Relaxed point defects in CaZnH2SiO5 (Cc)

Each is one defect in a periodic cell, named by the atoms that it adds and removes. Nearby atoms may have rearranged, and its site needn't be the most stable one. Unless it was free, the lattice is the bulk crystal's, which may come from another functional.

Zn in place of one O atom (Ca8H16O39Si8Zn9, charge +3, atomic moments summing to 0.5 μB), loosely relaxed in r2SCAN:
80
Lattice="-10.2225 0 0.002 -3.7972 7.931 5.2687 3.7972 7.931 -5.2687" pbc="T T T"
O -0.021 7.264 -4.179
O -5.316 7.234 -4.146
H -4.435 7.609 -3.934
H 0.842 7.725 -3.943
O 0.034 10.197 -3.597
O 2.209 8.643 -3.545
O -5.16 10.211 -3.428
O -3.055 8.576 -3.249
Si 1.624 10.119 -3.202
Si -3.518 10.169 -3.024
H -5.639 9.723 -2.721
Ca -1.599 6.47 -2.622
Ca -7.086 6.716 -2.6
H -3.332 8.057 -2.408
H -0.395 9.133 -2.308
O -5.768 2.591 -1.578
O -0.586 8.47 -1.592
O -8.388 10.51 -1.641
O -8.304 4.682 -1.491
O -3.192 4.686 -1.522
O -0.783 12.478 -1.51
O -5.896 12.689 -1.483
O -3.45 10.418 -1.435
H 0.302 8.012 -1.347
O -3.515 7.259 -1.071
O -3.202 13.608 -1.011
O -5.691 5.69 -0.933
O -8.667 7.21 -0.914
O -8.366 13.641 -0.939
O -0.541 5.569 -0.833
Zn -1.577 3.898 -0.699
Zn -9.305 11.937 -0.671
Si -1.598 13.665 -0.691
Zn -6.695 3.985 -0.633
Si -4.085 5.745 -0.637
Zn -4.265 12.037 -0.577
Si -6.778 13.755 -0.558
Si -9.164 5.71 -0.525
Zn -4.894 8.581 -0.438
Ca -0.11 1.071 -0.039
Ca -5.059 1.156 0.047
Ca -7.853 9.153 0.112
Ca -2.085 9.183 0.053
H -3.613 14.57 0.34
H -8.934 14.502 0.391
H -6.285 6.534 0.472
H -1.033 6.59 0.469
O -1.356 13.409 0.898
O -8.891 5.33 1.029
O -3.897 5.48 0.954
O -6.559 13.394 1.004
O -1.317 3.267 1.135
O -6.523 7.257 1.12
O -6.47 3.158 1.227
O -1.242 7.248 1.185
O -9.03 11.222 1.154
O -4.063 8.903 1.334
O -4.034 11.586 1.296
H -10.604 7.754 1.426
O -6.354 10.238 1.619
H -5.779 7.352 1.742
O -9.415 8.692 1.719
O -11.478 10.333 1.809
Zn -4.688 3.968 1.905
Zn -7.368 11.903 1.936
Zn -2.237 12.016 1.935
Zn -10.07 4.156 1.987
Si -4.757 10.264 1.974
Si -9.883 10.195 2.137
Ca -3.082 6.856 2.619
Ca -8.393 6.807 2.728
H -6.877 9.287 3.053
H -12.017 9.372 3.167
O -4.558 10.373 3.575
O -7.089 8.616 3.75
O -12.211 8.675 3.844
H -6.226 8.126 3.927
H -11.334 8.205 4.043
O -4.855 7.193 4.08
O -10.02 7.313 4.375

Zn in place of one O atom (Ca8H16O39Si8Zn9, charge -1, atomic moments summing to 0.6 μB), loosely relaxed in r2SCAN:
80
Lattice="-10.2225 0 0.002 -3.7972 7.931 5.2687 3.7972 7.931 -5.2687" pbc="T T T"
O -5.127 7.234 -4.088
O -0.059 7.255 -4.126
H -4.258 7.729 -3.926
H 0.839 7.75 -3.936
O 2.06 8.56 -3.696
O -2.908 8.66 -3.744
O 0.073 10.212 -3.552
Si -3.416 10.173 -3.477
Si 1.662 10.059 -3.215
H -6.127 9.207 -2.807
Ca -1.859 6.805 -2.661
Ca -6.952 6.874 -2.548
H -0.475 9.295 -2.206
O -3.469 10.37 -1.841
O -0.649 2.534 -1.605
O -5.854 2.567 -1.639
O -8.372 10.373 -1.626
O -5.81 12.783 -1.646
O -3.261 4.556 -1.459
O -8.302 4.739 -1.513
O -0.699 8.649 -1.481
Zn -5.445 9.63 -1.476
O -0.685 12.503 -1.436
H 0.17 8.182 -1.266
O -0.566 5.657 -0.985
O -3.36 7.146 -1.013
O -8.673 7.286 -0.984
O -5.643 5.701 -0.91
O -3.15 13.455 -0.883
O -8.283 13.575 -0.928
Zn -1.549 3.975 -0.664
Zn -4.323 11.839 -0.654
Zn -9.21 11.856 -0.687
Zn -6.689 4.024 -0.643
Si -9.201 5.795 -0.604
Si -4.037 5.753 -0.59
Si -1.552 13.614 -0.551
Si -6.686 13.72 -0.61
H -5.653 8.467 -0.467
Ca -4.996 1.196 0.016
Ca -2.599 9.054 0.005
Ca -10.157 1.141 0.087
Ca -7.701 9.062 0.189
H -1.13 6.642 0.438
H -6.203 6.592 0.545
H -8.756 14.51 0.457
H -3.664 14.503 0.454
O -6.426 13.29 0.942
O -8.571 2.597 0.99
O -3.776 5.447 0.992
O -8.994 5.488 0.969
O -1.275 13.346 1.029
O -6.16 3.316 1.119
O -8.952 11.149 1.138
O -1.257 3.216 1.155
O -1.321 7.29 1.159
O -3.858 11.208 1.179
O -6.416 7.151 1.336
H -10.669 7.735 1.399
H -5.579 7.681 1.492
O -9.338 8.62 1.747
O -4.141 8.637 1.728
O -1.225 10.221 1.67
O -6.318 10.177 1.826
Zn -9.759 3.902 1.877
Zn -4.592 4.009 1.966
Zn -7.291 11.873 1.966
Zn -2.199 11.911 1.969
Si -9.872 10.119 2.074
Si -4.703 10.108 2.101
Ca -3.134 6.808 2.703
Ca -8.286 6.737 2.755
H -11.981 9.247 3.099
H -6.788 9.207 3.122
O -7.003 8.544 3.835
O -12.157 8.57 3.795
H -6.135 8.055 4.039
H -11.262 8.154 4.037
O -4.814 7.155 4.286
O -9.952 7.287 4.348

Zn in place of one O atom (Ca8H16O39Si8Zn9, charge -3, atomic moments summing to 0.6 μB), loosely relaxed in r2SCAN:
80
Lattice="-10.2225 0 0.002 -3.7972 7.931 5.2687 3.7972 7.931 -5.2687" pbc="T T T"
O -0.028 7.171 -4.16
O -5.279 7.38 -3.966
H 0.849 7.661 -3.984
H -4.393 7.733 -3.732
O 2.116 8.557 -3.704
O -2.696 8.684 -3.669
Si 1.551 10.053 -3.411
Si -3.305 10.135 -3.336
Ca -7.039 6.785 -2.592
Ca -1.802 6.899 -2.543
O 1.186 10.207 -1.829
O -5.917 2.506 -1.654
O -0.63 2.55 -1.663
O -3.105 10.41 -1.746
O -8.328 4.651 -1.565
H -0.104 9.371 -1.599
O -3.229 4.624 -1.536
H -5.771 9.522 -1.531
O -0.549 12.604 -1.549
O -5.842 8.517 -1.387
H -4.928 8.118 -1.262
O -0.632 8.569 -1.273
H 0.169 7.98 -1.071
Zn -6.492 11.656 -1.056
O -5.673 5.658 -0.969
O -8.674 7.187 -0.974
O -3.533 7.231 -1.034
O -3.067 13.506 -1.039
O -0.57 5.603 -0.923
Zn -4.217 11.857 -0.939
Zn -8.887 11.967 -0.767
Zn -1.629 3.915 -0.66
Zn -6.677 3.984 -0.668
Si -4.064 5.739 -0.654
Si -1.485 13.637 -0.651
O -8.511 14.043 -0.705
Si -9.193 5.693 -0.604
Si -6.848 13.835 -0.478
Ca -5.036 1.105 -0.093
Ca -7.699 9.15 0.019
Ca -2.574 9.105 0.023
Ca -10.154 1.176 0.055
H -6.243 6.629 0.436
H -3.641 14.441 0.395
H -1.108 6.584 0.49
H -8.886 14.692 0.463
O -8.904 5.341 0.939
O -3.811 5.474 0.933
O -1.307 13.332 0.939
O -3.648 2.416 1.102
O -1.172 3.141 1.099
O -6.255 3.389 1.132
O -3.861 11.183 1.102
O -6.462 7.248 1.176
O -1.316 7.251 1.188
O -9.058 11.255 1.169
O -6.685 13.761 1.181
O -8.581 2.292 1.283
H -10.679 7.741 1.382
H -5.603 7.739 1.371
O -4.219 8.644 1.626
O -9.314 8.659 1.641
O -1.246 10.204 1.646
Zn -7.221 11.957 1.661
O -6.347 10.184 1.837
Zn -4.569 3.95 1.91
Zn -2.227 11.903 1.871
Zn -9.617 3.803 2.023
Si -9.876 10.137 2.031
Si -4.725 10.132 2.048
Ca -8.338 6.701 2.694
Ca -3.171 6.835 2.673
H -6.821 9.194 3.046
H -11.994 9.346 3.028
O -7.031 8.49 3.73
O -12.201 8.676 3.725
H -11.327 8.215 3.948
H -6.15 8.034 3.955
O -9.98 7.308 4.22
O -4.82 7.223 4.254

Zn in place of one Si atom (Ca8H16O40Si7Zn9, charge -2), loosely relaxed in r2SCAN:
80
Lattice="-10.2225 0 0.002 -3.7972 7.931 5.2687 3.7972 7.931 -5.2687" pbc="T T T"
O -5.268 7.182 -4.112
O -0.033 7.343 -4.121
H -4.4 7.593 -3.924
H 0.846 7.795 -3.925
O -2.803 8.689 -3.608
O 2.2 8.689 -3.617
O -5.04 10.158 -3.625
O 0.063 10.275 -3.572
Si -3.453 10.111 -3.245
Si 1.662 10.169 -3.236
Ca -6.969 6.795 -2.637
Ca -1.858 6.859 -2.609
H -5.558 9.221 -2.2
H -0.458 9.307 -2.166
O -8.352 10.509 -1.657
O -3.256 10.457 -1.67
O -5.671 12.577 -1.691
O -8.369 4.652 -1.566
O -5.766 8.611 -1.445
O -0.639 8.673 -1.428
O -0.837 12.445 -1.433
O -3.384 4.455 -1.293
H -4.918 8.102 -1.261
H 0.223 8.171 -1.264
O -8.67 7.236 -1.051
O -0.592 5.65 -0.976
O -3.531 7.15 -0.986
O -5.732 5.665 -0.893
O -3.195 13.602 -0.88
O -8.598 13.678 -0.752
Zn -6.725 3.972 -0.712
Zn -1.582 3.964 -0.734
Si -9.212 5.756 -0.661
Zn -9.305 11.902 -0.66
Zn -4.214 11.896 -0.697
Si -1.59 13.659 -0.599
Si -4.13 5.713 -0.529
Zn -6.674 13.679 -0.446
Ca -10.113 1.066 0.015
Ca -5.034 1.252 0.02
Ca -7.644 9.095 0.039
Ca -2.555 9.087 0.029
H -8.849 14.302 0.125
H -1.092 6.619 0.408
H -3.654 14.591 0.445
H -6.281 6.591 0.466
O -8.94 5.399 0.886
O -1.355 13.364 0.982
O -6.427 3.321 1.121
O -1.292 3.324 1.112
O -3.944 5.488 1.072
O -1.288 7.27 1.127
O -3.861 11.147 1.094
O -8.935 11.168 1.129
O -6.486 7.25 1.18
H -10.639 7.753 1.334
O -6.21 13.209 1.316
H -5.608 7.693 1.394
O -1.197 10.26 1.547
O -9.316 8.629 1.592
O -4.214 8.614 1.612
O -6.344 10.158 1.706
Zn -9.802 3.93 1.876
Zn -2.224 11.888 1.884
Zn -4.78 3.994 1.972
Si -9.863 10.104 1.995
Si -4.743 10.091 2.022
Zn -7.321 11.89 2.022
Ca -8.359 6.714 2.719
Ca -3.08 6.896 2.72
H -6.835 9.207 3.034
H -12.048 9.319 3.155
O -4.503 10.448 3.589
O -9.661 10.483 3.56
O -12.204 8.619 3.808
O -7.038 8.581 3.779
H -10.78 7.969 4.028
H -6.176 8.086 3.971
O -4.842 7.188 4.229
O -9.897 7.511 4.197

Zn in place of one Si atom (Ca8H16O40Si7Zn9, charge -1, atomic moments summing to 0.9 μB), loosely relaxed in r2SCAN:
80
Lattice="-10.2225 0 0.002 -3.7972 7.931 5.2687 3.7972 7.931 -5.2687" pbc="T T T"
O -5.239 7.147 -4.128
O -0.039 7.321 -4.11
H -4.386 7.585 -3.933
H 0.838 7.782 -3.908
O -2.806 8.665 -3.616
O 2.197 8.682 -3.626
O -5.037 10.154 -3.622
O 0.06 10.264 -3.568
Si -3.448 10.094 -3.257
Si 1.66 10.159 -3.235
Ca -6.967 6.795 -2.637
Ca -1.838 6.907 -2.56
H -5.566 9.234 -2.197
H -0.446 9.321 -2.157
O -0.706 2.529 -1.672
O -3.233 10.423 -1.678
O -8.35 10.497 -1.656
O -5.64 12.545 -1.697
O -8.362 4.658 -1.561
O -5.773 8.618 -1.448
O -0.628 8.681 -1.421
O -0.841 12.452 -1.447
O -3.356 4.483 -1.311
H -4.922 8.121 -1.259
H 0.237 8.179 -1.254
O -0.592 5.652 -0.991
O -8.675 7.242 -1.048
O -3.517 7.165 -0.987
O -5.723 5.668 -0.898
O -3.19 13.619 -0.898
Zn -4.114 11.881 -0.761
O -8.567 13.629 -0.754
Zn -6.723 3.977 -0.712
Zn -1.572 3.962 -0.703
Si -9.212 5.76 -0.662
Zn -9.345 11.867 -0.682
Si -1.584 13.665 -0.602
Si -4.125 5.729 -0.536
Zn -6.662 13.613 -0.541
Ca -10.105 1.063 0.012
Ca -5.028 1.245 0.021
Ca -7.652 9.094 0.034
Ca -2.54 9.077 0.039
H -8.817 14.285 0.139
H -1.094 6.606 0.417
H -3.647 14.59 0.441
H -6.264 6.615 0.459
O -8.951 5.409 0.891
O -1.353 13.367 0.977
O -6.424 3.304 1.115
O -1.294 3.327 1.127
O -3.935 5.484 1.059
O -1.292 7.259 1.133
O -8.983 11.169 1.121
O -3.925 11.268 1.12
O -6.468 7.275 1.172
H -10.644 7.739 1.345
O -6.466 13.27 1.293
H -5.594 7.726 1.381
O -9.326 8.625 1.605
O -4.211 8.675 1.603
O -1.231 10.248 1.578
O -6.358 10.224 1.706
Zn -9.796 3.926 1.847
Zn -2.221 11.9 1.892
Zn -4.775 3.99 1.954
Si -9.89 10.093 2.002
Si -4.75 10.144 2.024
Zn -7.436 11.82 2.104
Ca -8.332 6.737 2.694
Ca -3.086 6.892 2.709
H -6.829 9.224 3.051
H -12.018 9.276 3.173
O -9.646 10.487 3.558
O -12.171 8.578 3.83
O -7.029 8.587 3.782
H -6.165 8.1 3.974
H -10.779 7.925 4.062
O -4.824 7.19 4.228
O -9.88 7.462 4.227

H in place of one O atom (Ca8H17O39Si8Zn8, charge +1), loosely relaxed in r2SCAN:
80
Lattice="-10.2225 0 0.002 -3.7972 7.931 5.2687 3.7972 7.931 -5.2687" pbc="T T T"
O -5.191 7.252 -4.09
O -0.051 7.262 -4.119
H -4.32 7.713 -3.897
H 0.814 7.743 -3.919
O -2.929 8.62 -3.57
O 2.155 8.644 -3.613
O 0.008 10.224 -3.59
O -5.125 10.113 -3.39
Si -3.466 10.089 -3.164
Si 1.604 10.124 -3.238
Ca -7.07 6.773 -2.628
Ca -1.842 6.76 -2.633
H -5.51 9.342 -2.446
H -0.491 9.245 -2.182
O -0.718 2.516 -1.67
H -5.714 8.697 -1.68
O -8.383 10.472 -1.668
O -5.784 2.566 -1.64
O -3.223 10.453 -1.608
O -8.388 4.646 -1.492
O -3.231 4.699 -1.527
O -0.685 8.593 -1.46
O -5.819 12.563 -1.486
O -0.705 12.578 -1.515
H -4.389 7.796 -1.298
H 0.186 8.128 -1.255
O -5.743 5.65 -0.983
O -8.654 7.223 -0.956
O -3.645 7.234 -1.016
O -3.159 13.582 -0.958
O -0.604 5.668 -0.924
O -8.271 13.589 -0.934
Zn -6.746 3.954 -0.683
Zn -1.568 3.967 -0.708
Zn -9.264 11.909 -0.695
Zn -4.151 11.906 -0.679
Si -9.224 5.749 -0.579
Si -4.173 5.669 -0.609
Si -6.671 13.681 -0.6
Si -1.563 13.678 -0.612
Ca -10.234 1.129 0.03
Ca -5.094 1.137 0.033
Ca -7.699 9.113 0.058
Ca -2.45 9.159 0.112
H -6.25 6.644 0.423
H -3.654 14.549 0.419
H -1.098 6.619 0.454
H -8.794 14.532 0.453
O -9.001 5.36 0.984
O -3.915 5.411 0.956
O -6.434 13.343 0.973
O -1.336 13.332 0.959
O -1.311 3.269 1.115
O -6.43 7.322 1.117
O -8.982 11.22 1.129
O -3.869 11.225 1.14
O -6.504 3.282 1.158
O -1.317 7.274 1.168
H -5.547 7.762 1.334
H -10.672 7.744 1.392
O -4.169 8.645 1.615
O -9.306 8.653 1.668
O -11.43 10.243 1.745
O -6.326 10.213 1.664
Zn -7.311 11.892 1.91
Zn -2.219 11.915 1.947
Zn -9.91 3.956 1.976
Zn -4.795 3.955 1.952
Si -4.733 10.115 2.022
Si -9.83 10.137 2.062
Ca -8.269 6.791 2.667
Ca -3.155 6.79 2.686
H -11.953 9.272 3.125
H -6.848 9.255 3.079
O -12.153 8.612 3.837
O -7.045 8.602 3.797
H -11.286 8.13 4.024
H -6.176 8.13 3.993
O -9.913 7.223 4.283
O -4.806 7.224 4.277

H in place of one Ca atom (Ca7H17O40Si8Zn8, charge -1), loosely relaxed in r2SCAN:
80
Lattice="-10.2225 0 0.002 -3.7972 7.931 5.2687 3.7972 7.931 -5.2687" pbc="T T T"
O -0.098 7.295 -4.119
O -5.075 7.024 -3.929
H -4.373 7.721 -3.883
H 0.795 7.778 -3.928
O 2.098 8.604 -3.769
O -2.885 8.675 -3.617
O 0.009 10.223 -3.623
Si 1.624 10.098 -3.326
O -5.024 10.236 -3.343
Si -3.42 10.144 -3.199
Ca -7.01 6.837 -2.63
Ca -1.937 6.79 -2.617
H -0.499 9.248 -2.186
H -5.559 9.3 -2.239
O -0.673 2.625 -1.744
O -8.391 10.374 -1.719
O -3.013 10.513 -1.66
O -3.259 4.645 -1.486
O -8.371 4.653 -1.512
O -5.805 8.637 -1.492
O -0.682 8.592 -1.469
O -5.778 12.543 -1.543
O -0.632 12.712 -1.516
H -4.96 8.148 -1.278
H 0.19 8.128 -1.28
O -0.6 5.675 -0.962
O -8.659 7.22 -1
O -3.548 7.228 -0.988
O -8.196 13.561 -0.969
O -3.131 13.572 -0.999
O -5.704 5.676 -0.933
Zn -4.124 11.848 -0.782
Zn -9.179 11.88 -0.777
Zn -1.54 3.931 -0.696
Zn -6.703 3.99 -0.721
Si -9.228 5.75 -0.613
Si -4.103 5.759 -0.584
Si -6.601 13.634 -0.607
Si -1.584 13.618 -0.529
Ca -5.119 1.174 0.011
Ca -7.639 9.073 0.011
H -1.072 15.806 0.018
Ca -2.537 9.066 0.054
H -6.22 6.611 0.435
H -1.127 6.603 0.444
H -3.724 14.565 0.444
H -8.723 14.483 0.492
O -9 5.402 0.957
O -3.889 5.467 1.003
O -3.873 11.131 1.022
O -6.36 13.273 0.959
O -1.396 13.278 1.026
O -6.417 3.313 1.1
O -8.97 11.219 1.075
O -1.393 3.39 1.168
O -1.321 7.249 1.172
O -6.42 7.262 1.16
H -10.681 7.727 1.37
H -5.543 7.739 1.359
O -9.299 8.656 1.628
O -1.21 10.233 1.628
O -4.229 8.613 1.658
O -6.351 10.198 1.66
Zn -9.87 3.901 1.86
Zn -4.738 3.988 1.924
Zn -7.324 11.901 1.95
Si -9.848 10.141 1.992
Si -4.747 10.116 2.019
Zn -2.302 11.825 2
Ca -8.266 6.777 2.633
Ca -3.136 6.862 2.759
H -6.891 9.312 2.979
H -11.923 9.259 3.171
O -9.614 10.496 3.561
O -7.106 8.674 3.722
O -12.065 8.524 3.797
H -11.179 8.097 3.951
H -6.243 8.301 3.999
O -9.822 7.172 4.293
O -4.833 7.253 4.49

H in place of one Zn atom (Ca8H17O40Si8Zn7, charge -1), loosely relaxed in r2SCAN:
80
Lattice="-10.2225 0 0.002 -3.7972 7.931 5.2687 3.7972 7.931 -5.2687" pbc="T T T"
O -0.089 7.23 -4.112
O -5.237 7.338 -4.086
H 0.793 7.696 -3.88
H -4.355 7.776 -3.879
O 2.101 8.534 -3.561
O -2.992 8.689 -3.621
O -0.014 10.138 -3.515
Si -3.427 10.198 -3.262
Si 1.61 10.058 -3.236
Ca -7.052 6.757 -2.575
Ca -1.895 6.797 -2.566
H -0.471 9.23 -2.164
H -5.649 9.369 -2.074
O -5.832 2.555 -1.661
O -8.39 10.422 -1.659
O -3.284 10.488 -1.682
O -8.341 4.682 -1.601
O -3.244 4.665 -1.493
O -5.805 8.633 -1.454
O -0.666 12.586 -1.522
O -0.676 8.581 -1.433
O -5.798 12.688 -1.421
H -4.92 8.174 -1.287
H 0.191 8.094 -1.226
O -3.567 7.244 -0.997
O -3.127 13.577 -0.966
O -0.573 5.647 -0.907
O -5.695 5.67 -0.937
O -8.678 7.196 -0.926
O -8.299 13.629 -0.886
Zn -6.724 4.005 -0.694
Zn -9.198 11.907 -0.723
Zn -4.21 11.923 -0.733
Zn -1.566 3.981 -0.646
Si -9.187 5.686 -0.559
Si -4.1 5.763 -0.593
Si -1.538 13.676 -0.62
Si -6.692 13.717 -0.547
Ca -5.092 1.148 0.027
Ca -2.537 9.099 0.029
Ca -0.085 1.213 0.057
Ca -7.68 9.061 0.064
H -3.676 14.523 0.426
H -6.258 6.595 0.488
H -1.087 6.607 0.472
H -8.84 14.609 0.465
O -8.825 5.211 0.926
O -1.295 13.332 0.948
O -1.382 3.066 0.998
O -3.849 5.439 0.98
O -6.324 3.307 1.104
O -8.977 11.188 1.119
O -3.872 11.2 1.07
O -6.524 13.413 1.051
O -6.456 7.248 1.203
O -1.302 7.279 1.172
H -9.032 3.478 1.435
H -5.587 7.708 1.403
H -10.658 7.768 1.376
O -8.808 2.5 1.53
O -4.186 8.646 1.63
O -9.319 8.628 1.676
O -6.33 10.219 1.666
O -1.219 10.214 1.669
Zn -4.664 3.959 1.927
Zn -2.222 11.897 1.879
Si -9.853 10.117 2.041
Si -4.731 10.128 2.008
Zn -7.326 11.898 1.951
Ca -8.4 6.613 2.661
Ca -3.125 6.813 2.693
H -6.881 9.199 3.055
H -11.988 9.288 3.128
O -4.475 10.502 3.557
O -12.191 8.645 3.848
O -7.078 8.557 3.779
H -6.21 8.082 3.969
H -11.313 8.167 4.063
O -4.802 7.23 4.264
O -9.998 7.293 4.33

H in place of one Si atom (Ca8H17O40Si7Zn8, charge -3), loosely relaxed in r2SCAN:
80
Lattice="-10.2225 0 0.002 -3.7972 7.931 5.2687 3.7972 7.931 -5.2687" pbc="T T T"
O -0.028 7.368 -4.102
O -5.23 7.196 -4.045
H -4.369 7.629 -3.883
H 0.843 7.828 -3.892
O -2.824 8.642 -3.658
O 2.213 8.68 -3.606
O -5.021 10.134 -3.626
O 0.068 10.257 -3.592
Si -3.429 10.083 -3.229
Si 1.664 10.16 -3.238
Ca -6.933 6.782 -2.644
Ca -1.892 6.822 -2.63
H -5.533 9.219 -2.163
H -0.474 9.277 -2.151
O -3.149 10.431 -1.703
O -8.377 10.474 -1.65
O -5.718 12.708 -1.73
O -8.385 4.617 -1.6
O -3.355 4.483 -1.367
O -5.752 8.605 -1.414
O -0.652 8.624 -1.433
O -0.792 12.497 -1.444
H 0.214 8.132 -1.276
H -4.906 8.08 -1.241
O -8.658 7.205 -1.066
O -0.594 5.64 -0.966
O -3.556 7.142 -0.977
O -5.74 5.63 -0.902
H -6.625 14.498 -0.857
O -3.226 13.624 -0.773
O -8.473 13.727 -0.816
Zn -6.753 3.944 -0.723
Zn -1.579 3.944 -0.723
Si -9.208 5.725 -0.676
Zn -9.15 11.986 -0.68
Si -1.608 13.646 -0.576
Si -4.135 5.685 -0.55
Zn -4.805 12.381 -0.148
Ca -5.065 1.219 0.032
Ca -7.642 9.059 0.039
Ca -2.593 9.142 -0.001
H -8.68 14.242 0.028
Ca -10.093 1.013 0.051
H -1.102 6.627 0.397
H -3.613 14.625 0.45
H -6.284 6.55 0.487
O -8.894 5.35 0.852
O -3.95 5.421 1.045
O -1.32 13.347 0.998
O -6.404 3.257 1.07
O -1.279 3.316 1.127
O -1.309 7.277 1.114
O -3.861 11.078 1.116
O -8.898 11.195 1.134
O -6.485 7.208 1.2
H -10.667 7.752 1.328
O -5.917 13.108 1.282
H -5.607 7.653 1.413
O -1.166 10.248 1.545
O -9.291 8.622 1.605
O -4.213 8.569 1.645
O -6.342 10.118 1.709
Zn -2.227 11.868 1.834
Zn -9.759 3.899 1.949
Zn -7.231 11.944 1.901
Zn -4.821 3.95 2.012
Si -9.825 10.109 1.978
Si -4.746 10.043 2.058
Ca -8.401 6.61 2.743
Ca -3.095 6.816 2.718
H -6.886 9.168 3.04
H -12.011 9.291 3.097
O -4.524 10.387 3.633
O -9.657 10.451 3.556
O -7.089 8.542 3.784
O -12.171 8.62 3.783
H -11.02 8.024 4.008
H -6.218 8.058 3.985
O -4.869 7.186 4.243
O -10.063 7.461 4.195

H in place of one Si atom (Ca8H17O40Si7Zn8, charge -2, atomic moments summing to 0.8 μB), loosely relaxed in r2SCAN:
80
Lattice="-10.2225 0 0.002 -3.7972 7.931 5.2687 3.7972 7.931 -5.2687" pbc="T T T"
O -5.221 7.132 -4.101
O -0.034 7.382 -4.097
H -4.378 7.593 -3.912
H 0.842 7.834 -3.888
O -2.85 8.666 -3.626
O 2.216 8.695 -3.619
O -5.052 10.155 -3.631
O 0.054 10.254 -3.578
Si -3.457 10.11 -3.21
Si 1.651 10.166 -3.24
Ca -6.936 6.785 -2.653
Ca -1.903 6.828 -2.631
H -5.552 9.23 -2.166
H -0.479 9.275 -2.157
O -8.353 10.487 -1.659
O -3.24 10.472 -1.674
O -5.625 12.504 -1.727
O -0.734 2.442 -1.614
O -8.379 4.6 -1.531
O -3.335 4.544 -1.43
O -5.765 8.6 -1.432
O -0.662 8.625 -1.436
O -0.808 12.492 -1.437
H 0.203 8.137 -1.27
H -4.911 8.096 -1.247
O -0.591 5.638 -0.981
O -8.651 7.201 -1.041
O -3.557 7.163 -0.98
O -5.734 5.65 -0.913
O -8.386 13.642 -0.888
Zn -1.592 3.95 -0.753
O -3.264 13.611 -0.816
Zn -6.711 3.955 -0.71
Si -9.213 5.732 -0.654
Zn -9.212 11.955 -0.683
H -6.618 14.524 -0.693
Si -4.131 5.704 -0.56
Si -1.642 13.632 -0.574
Ca -10.08 0.978 0.027
Ca -7.633 9.068 0.029
Ca -2.6 9.151 0.004
Zn -4.699 12.398 -0.044
H -8.59 14.173 -0.048
Ca -5.075 1.235 0.056
H -1.116 6.636 0.387
H -6.275 6.56 0.474
H -3.629 14.65 0.453
O -8.966 5.397 0.913
O -3.927 5.412 1.027
O -1.383 13.344 1.006
O -6.423 3.282 1.1
O -1.331 3.358 1.122
O -1.316 7.279 1.111
O -8.902 11.192 1.125
O -6.479 7.211 1.196
O -3.843 11.088 1.169
O -5.965 13.154 1.168
H -10.675 7.752 1.322
H -5.602 7.655 1.415
O -9.277 8.63 1.62
O -1.156 10.236 1.57
O -4.207 8.566 1.656
O -6.331 10.139 1.712
Zn -9.82 3.891 1.813
Zn -2.197 11.849 1.91
Zn -7.229 11.955 1.866
Zn -4.813 3.965 1.998
Si -9.813 10.117 2.001
Si -4.741 10.031 2.08
Ca -8.361 6.71 2.715
Ca -3.099 6.801 2.697
H -11.984 9.242 3.096
H -6.883 9.201 3.055
O -9.632 10.458 3.578
O -12.136 8.566 3.781
O -7.089 8.56 3.786
H -11 7.99 3.987
H -6.219 8.08 3.991
O -4.889 7.162 4.241
O -10.029 7.418 4.208

Si in place of one O atom (Ca8H16O39Si9Zn8, charge +2), loosely relaxed in r2SCAN:
80
Lattice="-10.2225 0 0.002 -3.7972 7.931 5.2687 3.7972 7.931 -5.2687" pbc="T T T"
O -5.192 7.213 -4.119
O -0.008 7.239 -4.144
H -4.324 7.67 -3.953
H 0.859 7.71 -3.924
O -2.9 8.667 -3.673
O 2.19 8.618 -3.607
O 0.014 10.179 -3.613
O -5.163 10.148 -3.421
Si -3.459 10.106 -3.291
Si 1.61 10.092 -3.246
Ca -1.8 6.729 -2.699
Ca -7.04 6.728 -2.617
H -0.49 9.229 -2.24
Si -5.308 9.491 -1.772
O -8.394 10.448 -1.678
O -5.817 2.556 -1.606
O -3.633 10.2 -1.608
O -5.808 12.734 -1.631
O -3.233 4.575 -1.544
O -8.349 4.672 -1.528
O -0.7 8.588 -1.509
O -0.744 12.449 -1.485
H -4.289 7.681 -1.336
H 0.175 8.116 -1.299
O -5.685 5.634 -0.965
O -0.607 5.631 -0.981
O -3.504 7.116 -1.042
O -8.694 7.238 -1.006
O -3.165 13.518 -0.962
H -5.982 10.558 -0.943
O -8.298 13.572 -0.934
Zn -1.546 3.914 -0.766
Zn -6.729 3.979 -0.683
Zn -9.266 11.875 -0.678
Si -4.105 5.597 -0.615
Si -9.232 5.753 -0.635
Si -1.564 13.602 -0.62
Si -6.7 13.72 -0.633
Zn -4.323 12.026 -0.544
Ca -5 1.107 -0.035
Ca -0.054 1.056 -0.016
Ca -7.787 9.082 0.108
Ca -2.388 9.1 0.128
H -6.242 6.615 0.396
H -1.08 6.597 0.445
H -8.818 14.495 0.413
H -3.603 14.524 0.399
O -8.989 5.384 0.927
O -6.37 13.263 0.9
O -3.835 5.364 0.952
O -1.328 13.312 0.958
O -1.329 3.242 1.087
O -6.45 7.279 1.098
O -8.977 11.167 1.142
O -3.863 11.188 1.111
O -6.518 3.399 1.244
O -1.279 7.238 1.173
H -5.576 7.723 1.314
H -10.631 7.711 1.411
O -4.146 8.615 1.562
O -9.337 8.628 1.721
O -11.445 10.228 1.745
O -6.319 10.156 1.686
Zn -4.706 3.947 1.931
Zn -10.042 4.109 1.885
Zn -7.29 11.848 1.881
Zn -2.222 11.901 1.941
Si -4.719 10.069 2.003
Si -9.854 10.123 2.096
Ca -8.272 6.746 2.663
Ca -3.134 6.783 2.651
H -6.804 9.195 3.041
H -11.986 9.278 3.143
O -4.459 10.403 3.571
O -7.004 8.541 3.762
O -12.176 8.607 3.844
H -6.144 8.042 3.943
H -11.291 8.149 4.043
O -4.806 7.136 4.225
O -9.958 7.275 4.311
